Relaxed crystal structures

LaCuOTe (P4/nmm), relaxed in HSE06:
{"group": "P4/nmm", "origin": 2, "cell": {"a": 4.174, "c": 9.43}, "sites": [["La", "2c", 0.25, 0.25, 0.3757], ["Cu", "2a", 0.75, 0.25, 0], ["O", "2b", 0.75, 0.25, 0.5], ["Te", "2c", 0.25, 0.25, 0.8243]]}

PrCuO2 (R-3m), relaxed in HSE06:
{"group": "R-3m", "cell": {"a": 3.783, "c": 17.14}, "sites": [["Pr", "3a", 0, 0, 0], ["Cu", "3b", 0, 0, 0.5], ["O", "6c", 0, 0, 0.3945]]}
